Relaxed structures from a DFT study of a free-standing (11-20) film of 10 cation layers cut from wurtzite (P63mc) AlN; at -2% biaxial strain, bare

They can include metastable forms, forms that only their symmetry keeps from distorting, and reference structures, such as a clean host or a free molecule. Many lattices were held, and may come from another functional. Learned potentials proposed many of the starting structures, and made any amorphous part.

A bulk crystal (AlN), relaxed in r2SCAN+rVV10 with the lattice of the film's plane held:
{"group": "Cmc2_1", "cell": {"a": 3.144, "b": 5.265, "c": 4.87}, "sites": [["Al", "4a", 0, 0.3322, 0.5027], ["N", "4a", 0, 0.3299, 0.1173]]}

A film (20 Al and 20 N atoms), relaxed in r2SCAN+rVV10:
40
Lattice="4.8701 0 0 0 5.2649 0 0 0 28.2" pbc="T T F"
N 1.824 1.709 7.013
N 4.259 3.537 7.013
Al 0.059 1.883 7.188
Al 2.494 3.363 7.188
Al 2.397 0.862 8.554
N 4.272 0.89 8.597
N 1.837 4.357 8.597
Al 4.832 4.384 8.554
N 1.85 1.718 10.162
Al 4.842 1.746 10.18
Al 2.407 3.501 10.18
N 4.285 3.529 10.162
Al 2.406 0.873 11.738
N 4.283 0.888 11.744
N 1.848 4.358 11.744
Al 4.841 4.374 11.738
N 1.849 1.726 13.313
Al 4.843 1.741 13.316
Al 2.408 3.505 13.316
N 4.284 3.52 13.313
Al 2.408 0.873 14.884
N 4.285 0.888 14.888
N 1.849 4.358 14.888
Al 4.843 4.373 14.884
N 1.849 1.726 16.456
Al 4.842 1.741 16.462
Al 2.407 3.505 16.462
N 4.284 3.52 16.456
Al 2.408 0.868 18.02
N 4.287 0.896 18.038
N 1.852 4.35 18.038
Al 4.843 4.378 18.02
N 1.839 1.724 19.603
Al 4.834 1.752 19.646
Al 2.399 3.494 19.646
N 4.274 3.522 19.603
Al 2.496 0.731 21.012
Al 0.061 4.515 21.012
N 4.261 0.905 21.187
N 1.826 4.341 21.187
